Relaxed structures from a DFT study of interstitial Mg at the perfect basal screw dislocation in GaN (P63mc)

They can include metastable forms and reference structures, such as a clean host or a free molecule. Learned potentials proposed many of the starting structures, and made any amorphous part.

The defect in the dipole's cell (Ga288MgN288, charge +1, net moment 1 μB), relaxed in r2SCAN:
577
Lattice="16.6421 -15.5336 1.5917 16.5744 15.5336 -1.592 0 0 12.7345" pbc="T T T"
N 23.271 7.448 -0.748
Ga 10.379 8.048 -0.584
Ga 21.435 8.101 -0.561
N 21.436 4.878 -0.493
N 12.22 7.433 -0.455
N 21.438 10.05 -0.517
Ga 12.222 5.486 -0.414
Ga 17.735 5.517 -0.366
N 17.74 7.462 -0.434
Ga 15.899 8.093 -0.402
N 15.906 10.04 -0.383
Ga 12.23 10.649 -0.438
Ga 17.743 10.685 -0.397
N 15.905 4.864 -0.335
N 17.743 12.633 -0.311
Ga 15.907 13.266 -0.264
N 12.201 2.258 -0.2
N 17.724 2.274 -0.21
Ga 15.886 2.916 -0.184
N 15.936 -0.32 0.105
Ga 17.756 0.333 0.066
N 21.597 -0.332 0.165
Ga 12.233 0.314 0.162
N 3.861 2.279 0.223
Ga 29.756 2.913 0.214
N 17.77 -2.902 0.319
Ga 15.927 -2.272 0.286
N 12.242 -2.92 0.373
N 10.426 -0.324 0.363
N 26.059 2.223 0.355
Ga 10.41 -2.267 0.516
Ga 21.488 -2.317 0.453
N 10.402 -5.497 0.63
Ga 7.607 2.902 0.575
N 7.611 4.851 0.637
Ga 26.049 5.481 0.581
Ga 24.235 2.842 0.733
Ga 23.316 -4.906 0.758
N 23.307 -2.959 0.831
Ga 24.204 8.093 0.824
Ga 6.702 -4.84 0.908
N 6.691 -2.888 0.95
Ga 23.393 0.04 0.9
N 24.211 4.8 0.85
N 27.038 -5.542 1.019
Ga 9.445 5.473 0.987
N 9.438 7.424 0.994
N 20.503 7.456 1.04
Ga 20.503 5.508 1.106
Ga 13.139 8.076 1.146
Ga 18.664 8.099 1.15
Ga 20.507 10.686 1.094
Ga 4.856 -2.265 1.17
Ga 27.06 -2.306 1.187
N 9.392 2.245 1.242
N 20.482 2.26 1.231
N 13.146 4.852 1.199
N 18.666 4.871 1.223
Ga 14.977 5.501 1.245
N 14.98 7.449 1.189
N 13.148 10.023 1.159
N 18.669 10.046 1.182
Ga 14.983 10.673 1.214
N 28.888 -2.938 1.273
Ga 6.643 0.354 1.321
N 14.988 12.621 1.314
Ga 18.664 13.272 1.289
N 27.125 -0.362 1.431
N 4.839 -0.316 1.398
N 14.962 2.265 1.419
Ga 13.128 2.907 1.381
Ga 18.652 2.925 1.35
N 32.553 -0.318 1.503
Ga 1.161 0.333 1.505
Ga 28.913 0.312 1.512
Ga 20.52 0.338 1.646
N 15.014 -13.261 1.745
N 18.704 -0.319 1.675
Ga 14.985 0.319 1.672
Ga 18.68 -12.609 1.767
N 13.169 -0.327 1.764
N 28.831 2.263 1.8
N 18.694 -10.659 1.924
Ga 15.014 -10.031 1.924
N 15.004 -2.913 1.89
Ga 13.165 -2.275 1.938
Ga 18.692 -2.275 1.904
Ga 9.442 0.317 1.948
Ga 4.794 2.93 1.856
Ga 26.998 2.9 1.94
N 13.177 -10.673 1.979
Ga 20.532 -10.024 2.018
N 15.006 -8.081 1.992
Ga 13.165 -7.449 2.048
Ga 18.691 -7.444 2.02
N 18.696 -5.491 2.006
Ga 15.004 -4.863 1.985
N 20.529 -2.909 2.039
N 6.589 2.244 2.04
N 20.531 -8.075 2.121
N 13.168 -5.501 2.06
Ga 20.535 -4.869 2.102
N 9.463 -2.903 2.148
N 26.989 4.845 2.141
N 9.461 -8.099 2.202
Ga 9.472 -4.851 2.233
Ga 6.663 5.485 2.223
Ga 24.244 -7.474 2.356
N 24.257 -5.519 2.369
N 24.393 -0.47 2.433
N 23.27 7.438 2.427
N 7.635 -5.49 2.475
Ga 24.296 -2.398 2.454
Ga 7.641 -2.252 2.531
N 23.194 2.129 2.52
Ga 23.272 5.486 2.451
Ga 26.11 -4.915 2.6
N 10.388 4.843 2.615
Ga 10.373 8.06 2.604
Ga 21.435 8.097 2.614
N 26.121 -2.973 2.733
N 21.434 4.856 2.693
N 12.214 7.438 2.73
N 17.738 7.459 2.746
N 21.44 10.046 2.664
Ga 12.22 10.656 2.746
N 3.925 -2.897 2.761
N 7.69 -0.311 2.754
Ga 10.375 2.9 2.833
Ga 21.408 2.907 2.788
N 15.9 4.864 2.846
Ga 12.22 5.49 2.77
Ga 17.731 5.513 2.808
Ga 15.898 8.092 2.78
N 15.905 10.04 2.802
Ga 17.742 10.684 2.785
Ga 29.797 -2.28 2.891
N 17.74 12.633 2.872
Ga 15.903 13.267 2.921
Ga 3.906 0.345 3.043
Ga 26.13 0.285 2.996
N 12.203 2.257 2.983
N 17.712 2.271 2.96
Ga 15.878 2.917 2.992
N 2.084 -0.312 3.071
N 29.816 -0.331 3.088
Ga 31.633 0.324 3.117
Ga 17.718 0.328 3.219
N 17.763 -13.255 3.34
N 15.906 -0.324 3.277
N 21.444 -0.335 3.34
Ga 12.235 0.314 3.343
Ga 15.933 -12.616 3.351
N 3.862 2.28 3.408
Ga 29.752 2.913 3.399
N 15.936 -10.666 3.505
Ga 17.772 -10.025 3.522
N 17.761 -2.911 3.496
Ga 15.92 -2.275 3.466
N 10.428 -0.324 3.546
N 26.02 2.232 3.524
N 21.462 -10.653 3.613
Ga 12.251 -10.035 3.591
N 12.236 -8.086 3.646
N 17.769 -8.075 3.605
Ga 15.927 -7.445 3.585
N 15.929 -5.495 3.581
Ga 17.765 -4.862 3.585
N 12.244 -2.92 3.556
Ga 21.462 -2.299 3.64
Ga 23.231 0.343 3.615
Ga 21.463 -7.454 3.73
N 21.466 -5.501 3.714
Ga 12.242 -4.866 3.655
Ga 10.411 -2.267 3.698
Ga 10.398 -7.448 3.778
N 10.402 -5.498 3.81
Ga 7.609 2.903 3.76
N 7.612 4.852 3.822
Ga 26.057 5.504 3.759
N 23.302 -8.093 3.925
Ga 23.306 -4.89 3.942
N 23.281 -2.938 3.996
Ga 24.229 2.932 3.951
N 24.214 4.859 4.027
Ga 24.202 8.097 4.001
Ga 6.702 -4.84 4.089
N 6.692 -2.888 4.132
N 27.025 -5.525 4.208
Ga 9.443 5.481 4.17
N 9.431 7.433 4.177
N 20.499 7.468 4.216
Ga 20.486 5.526 4.276
Ga 13.137 8.082 4.329
Ga 18.659 8.103 4.329
N 13.143 10.031 4.341
Ga 20.506 10.688 4.274
Ga 4.857 -2.264 4.353
Ga 27.038 -2.291 4.366
N 9.393 2.246 4.426
N 20.428 2.276 4.427
N 13.145 4.854 4.382
N 18.652 4.879 4.404
Ga 14.976 5.503 4.428
N 14.978 7.451 4.372
N 18.667 10.049 4.364
Ga 14.979 10.676 4.396
N 28.866 -2.929 4.455
Ga 6.645 0.354 4.504
Ga 18.607 2.936 4.53
N 14.977 12.626 4.496
Ga 18.664 13.273 4.47
N 4.842 -0.315 4.582
N 27.055 -0.342 4.576
N 14.964 2.267 4.604
Ga 13.128 2.908 4.565
N 32.547 -0.317 4.691
Ga 1.157 0.333 4.69
Ga 28.868 0.314 4.682
N 18.599 -0.331 4.844
Ga 20.373 0.348 4.785
N 15.01 -13.261 4.93
N 13.167 -0.326 4.949
Ga 14.983 0.319 4.857
Ga 18.683 -12.607 4.953
N 28.809 2.264 4.978
Ga 4.796 2.931 5.039
N 18.697 -10.656 5.11
Ga 15.013 -10.03 5.109
N 15.005 -2.912 5.076
Ga 13.165 -2.274 5.122
Ga 18.672 -2.281 5.085
Ga 9.445 0.318 5.132
Ga 26.982 2.909 5.114
N 13.176 -10.673 5.163
Ga 20.534 -10.017 5.205
N 15.005 -8.08 5.176
Ga 13.164 -7.448 5.232
Ga 18.691 -7.442 5.206
N 13.168 -5.499 5.243
N 18.691 -5.49 5.192
Ga 15.004 -4.862 5.169
N 20.513 -2.915 5.221
N 6.59 2.244 5.224
N 20.533 -8.066 5.311
Ga 20.531 -4.867 5.285
N 9.464 -2.901 5.331
N 24.313 -0.334 5.342
N 26.985 4.854 5.319
N 9.464 -8.083 5.384
Ga 9.473 -4.85 5.414
Ga 6.663 5.491 5.404
Ga 24.239 -7.452 5.544
N 24.244 -5.491 5.557
Ga 24.251 -2.271 5.588
N 23.15 2.354 5.628
Ga 23.26 5.525 5.633
N 23.265 7.467 5.607
N 7.635 -5.487 5.655
Ga 7.642 -2.251 5.714
Ga 26.089 -4.872 5.782
N 10.387 4.846 5.797
Ga 10.37 8.072 5.78
Ga 21.427 8.109 5.795
N 21.436 10.055 5.847
N 3.925 -2.896 5.943
N 26.072 -2.918 5.908
N 7.692 -0.31 5.937
N 21.408 4.92 5.874
N 12.211 7.443 5.912
N 17.738 7.466 5.93
Ga 12.214 10.667 5.927
Ga 10.375 2.902 6.016
Ga 21.339 2.997 5.957
N 15.898 4.866 6.03
Ga 12.219 5.493 5.953
Ga 17.727 5.521 5.994
Ga 15.897 8.096 5.962
N 15.905 10.043 5.982
Ga 17.741 10.688 5.966
Ga 29.783 -2.274 6.071
Ga 26.043 0.33 6.143
N 17.739 12.636 6.053
Ga 15.903 13.27 6.098
Ga 3.906 0.346 6.225
N 12.204 2.259 6.168
N 17.708 2.277 6.159
Ga 15.873 2.92 6.182
N 2.085 -0.312 6.252
N 29.781 -0.324 6.259
Ga 31.611 0.324 6.296
Ga 22.964 0.52 6.266
N 21.26 -0.337 6.414
Ga 17.704 0.332 6.421
N 17.761 -13.254 6.524
Ga 15.93 -12.616 6.536
N 15.898 -0.322 6.474
Ga 12.237 0.315 6.53
N 3.862 2.28 6.59
Ga 29.74 2.912 6.579
N 15.935 -10.666 6.689
Ga 17.771 -10.022 6.707
N 12.246 -2.916 6.741
N 17.759 -2.904 6.69
Ga 15.916 -2.272 6.654
N 10.429 -0.323 6.731
N 25.98 2.262 6.696
N 21.464 -10.652 6.796
Ga 12.25 -10.032 6.773
N 12.236 -8.083 6.829
N 17.768 -8.071 6.791
Ga 15.926 -7.443 6.769
N 15.929 -5.493 6.766
Ga 12.243 -4.862 6.839
Ga 17.765 -4.858 6.772
Ga 21.45 -2.275 6.808
Ga 21.47 -7.43 6.917
N 21.481 -5.465 6.902
Ga 10.412 -2.266 6.883
Ga 7.609 2.904 6.942
Ga 26.058 5.524 6.939
Ga 10.4 -7.436 6.961
N 10.403 -5.489 6.993
N 7.612 4.853 7.002
N 23.301 -8.087 7.106
Ga 23.319 -4.816 7.129
Ga 24.205 2.997 7.128
N 23.308 -2.82 7.197
N 24.213 4.917 7.2
Ga 24.202 8.104 7.188
Ga 6.701 -4.838 7.272
N 6.692 -2.886 7.315
N 27.019 -5.51 7.377
Ga 9.443 5.483 7.35
N 9.432 7.436 7.355
N 20.496 7.49 7.406
Ga 4.857 -2.264 7.535
Ga 27.013 -2.27 7.544
Ga 20.479 5.555 7.474
Ga 13.138 8.083 7.509
Ga 18.655 8.113 7.515
N 13.146 10.031 7.515
N 18.665 10.057 7.548
Ga 20.505 10.69 7.46
N 28.85 -2.914 7.635
N 9.393 2.246 7.609
N 20.447 2.299 7.621
N 13.146 4.855 7.564
N 18.652 4.887 7.589
Ga 14.977 5.505 7.613
N 14.979 7.453 7.555
Ga 14.981 10.678 7.577
N 26.981 -0.315 7.743
Ga 6.645 0.355 7.688
Ga 18.613 2.945 7.724
N 14.983 12.627 7.674
Ga 18.662 13.274 7.652
N 4.842 -0.315 7.765
N 14.964 2.269 7.794
Ga 13.128 2.909 7.75
N 32.544 -0.315 7.861
Ga 1.155 0.334 7.868
Ga 28.83 0.316 7.855
Ga 20.393 0.369 7.99
N 14.999 -13.26 8.111
Ga 18.682 -12.606 8.136
N 13.169 -0.324 8.139
N 18.625 -0.318 8.051
Ga 14.985 0.323 8.053
N 28.795 2.265 8.156
Ga 4.795 2.931 8.221
N 13.172 -10.673 8.345
N 18.697 -10.655 8.293
Ga 15.01 -10.03 8.292
N 15.005 -2.909 8.265
Ga 13.165 -2.272 8.308
Ga 18.676 -2.271 8.275
Ga 9.445 0.318 8.316
Ga 26.966 2.91 8.296
Ga 20.534 -10.015 8.384
N 15.004 -8.079 8.36
Ga 13.164 -7.446 8.416
Ga 18.693 -7.435 8.388
N 13.168 -5.498 8.428
N 18.698 -5.479 8.376
Ga 15.004 -4.86 8.355
N 20.527 -2.877 8.414
N 6.59 2.245 8.406
N 20.533 -8.063 8.487
Ga 20.537 -4.846 8.473
N 9.464 -2.899 8.515
N 26.979 4.858 8.497
N 9.467 -8.067 8.565
Ga 9.472 -4.847 8.599
Ga 23.092 0.566 8.603
Ga 6.663 5.489 8.585
Ga 24.239 -7.446 8.718
N 24.247 -5.483 8.729
N 7.634 -5.48 8.84
N 23.211 2.459 8.808
Ga 23.27 5.527 8.829
N 23.267 7.471 8.797
Ga 7.641 -2.251 8.898
Ga 24.293 -2.266 8.89
Ga 26.099 -4.88 8.967
N 10.388 4.845 8.978
Ga 10.377 8.058 8.961
Ga 21.43 8.112 8.987
N 21.436 10.058 9.033
N 3.924 -2.894 9.126
N 26.109 -2.939 9.106
N 7.691 -0.31 9.121
N 21.414 4.934 9.059
Ga 12.221 5.49 9.136
N 12.218 7.437 9.094
N 17.739 7.468 9.116
Ga 15.897 8.096 9.147
Ga 12.228 10.657 9.11
Ga 29.789 -2.273 9.247
Ga 10.375 2.902 9.199
Ga 21.371 3.012 9.151
N 15.901 4.868 9.215
Ga 17.73 5.524 9.183
N 15.905 10.043 9.164
Ga 17.741 10.689 9.152
N 17.74 12.637 9.237
N 17.716 2.283 9.35
Ga 15.903 13.269 9.281
N 24.42 -0.411 9.363
N 2.082 -0.311 9.432
N 29.789 -0.321 9.418
Ga 3.905 0.345 9.407
N 12.203 2.259 9.352
Ga 15.878 2.921 9.369
Ga 26.145 0.323 9.453
Ga 31.617 0.325 9.466
N 21.515 -0.243 9.638
Ga 17.726 0.342 9.623
N 17.758 -13.254 9.704
Ga 15.927 -12.615 9.714
N 15.918 -0.319 9.665
Ga 12.236 0.315 9.716
Ga 15.921 -2.27 9.841
N 3.861 2.28 9.772
Ga 29.74 2.913 9.755
N 15.934 -10.665 9.871
Ga 17.771 -10.021 9.888
N 15.931 -5.491 9.95
N 12.245 -2.916 9.926
N 17.765 -2.898 9.878
N 10.429 -0.323 9.917
N 26.034 2.269 9.906
N 21.463 -10.651 9.977
Ga 12.245 -10.032 9.955
N 12.236 -8.082 10.013
N 17.769 -8.069 9.972
Ga 15.927 -7.443 9.952
Ga 12.243 -4.862 10.024
Ga 17.767 -4.854 9.957
Ga 21.494 -2.257 9.99
Ga 10.4 -7.435 10.148
Ga 21.464 -7.443 10.097
N 21.47 -5.486 10.081
Ga 10.411 -2.266 10.068
Ga 7.607 2.903 10.124
Ga 26.062 5.512 10.128
N 10.403 -5.488 10.179
N 7.611 4.852 10.185
N 23.302 -8.089 10.283
Ga 23.312 -4.871 10.316
N 23.296 -2.92 10.41
Ga 24.241 2.961 10.355
N 24.223 4.896 10.396
Ga 24.204 8.097 10.377
Ga 6.701 -4.838 10.459
N 6.691 -2.886 10.5
Ga 9.445 5.475 10.534
N 9.439 7.426 10.54
N 27.035 -5.53 10.555
N 20.5 7.479 10.596
Ga 20.506 10.689 10.646
Ga 4.856 -2.265 10.72
Ga 27.06 -2.29 10.737
N 13.148 4.853 10.748
Ga 20.493 5.54 10.67
N 14.982 7.45 10.74
Ga 13.141 8.076 10.694
Ga 18.659 8.108 10.702
N 13.15 10.023 10.704
N 18.666 10.053 10.732
N 28.888 -2.931 10.819
N 9.392 2.246 10.791
N 20.463 2.307 10.792
N 18.66 4.888 10.775
Ga 14.98 5.503 10.798
Ga 14.985 10.674 10.764
Ga 18.662 13.273 10.838
N 4.839 -0.315 10.948
Ga 6.644 0.354 10.871
Ga 13.13 2.907 10.934
Ga 18.631 2.947 10.913
N 14.994 12.622 10.862
N 27.128 -0.346 10.97
N 32.543 -0.315 11.041
Ga 1.155 0.333 11.05
N 14.966 2.269 10.978
Mg 23.243 0.271 11.061
Ga 28.915 0.317 11.055
N 18.708 -0.312 11.233
Ga 14.991 0.323 11.238
Ga 20.479 0.396 11.165
N 15 -13.259 11.29
Ga 18.68 -12.608 11.317
N 13.174 -0.325 11.322
N 28.831 2.265 11.349
N 15.005 -2.91 11.447
Ga 4.794 2.928 11.405
N 13.17 -10.673 11.526
N 18.695 -10.657 11.474
Ga 15.009 -10.03 11.474
N 15.004 -8.08 11.543
Ga 15.004 -4.861 11.538
Ga 13.166 -2.273 11.492
Ga 18.695 -2.272 11.458
Ga 9.442 0.317 11.499
Ga 27.001 2.903 11.491
Ga 20.532 -10.021 11.567
Ga 13.164 -7.448 11.599
Ga 18.693 -7.437 11.571
N 13.168 -5.499 11.611
N 18.7 -5.481 11.558
Ga 20.539 -4.853 11.649
N 20.538 -2.879 11.583
N 6.589 2.244 11.59
N 20.531 -8.072 11.67
N 9.462 -2.902 11.699
N 26.987 4.849 11.69
N 9.469 -8.075 11.751
Ga 9.472 -4.851 11.785
Ga 6.662 5.483 11.77
Ga 24.244 -7.47 11.902
N 24.262 -5.516 11.914
N 23.238 2.234 11.939
N 7.634 -5.486 12.027
Ga 24.341 -2.368 12.037
Ga 23.278 5.497 12.018
Ga 26.12 -4.921 12.149
Ga 7.64 -2.252 12.083
N 10.388 4.842 12.164
N 26.155 -2.991 12.285
N 3.924 -2.895 12.312
N 24.53 -0.493 12.288
N 7.689 -0.311 12.305
Ga 21.453 2.928 12.324
Ga 29.802 -2.28 12.439
Ga 10.374 2.9 12.382
N 2.081 -0.311 12.617
N 29.824 -0.331 12.63
Ga 3.904 0.344 12.591
Ga 26.208 0.275 12.599
Ga 31.639 0.324 12.663
N 17.759 -13.255 12.887
Ga 15.927 -12.616 12.896
N 15.933 -10.666 13.053
Ga 12.25 -10.035 13.143
Ga 17.77 -10.024 13.071
Ga 15.928 -7.444 13.135
N 15.932 -5.493 13.132
Ga 17.769 -4.857 13.139
N 21.461 -10.655 13.161
N 12.237 -8.085 13.198
N 17.769 -8.073 13.154
Ga 12.241 -4.866 13.207
Ga 21.463 -7.453 13.279
Ga 10.398 -7.447 13.335
N 21.468 -5.496 13.261
N 23.302 -8.096 13.47
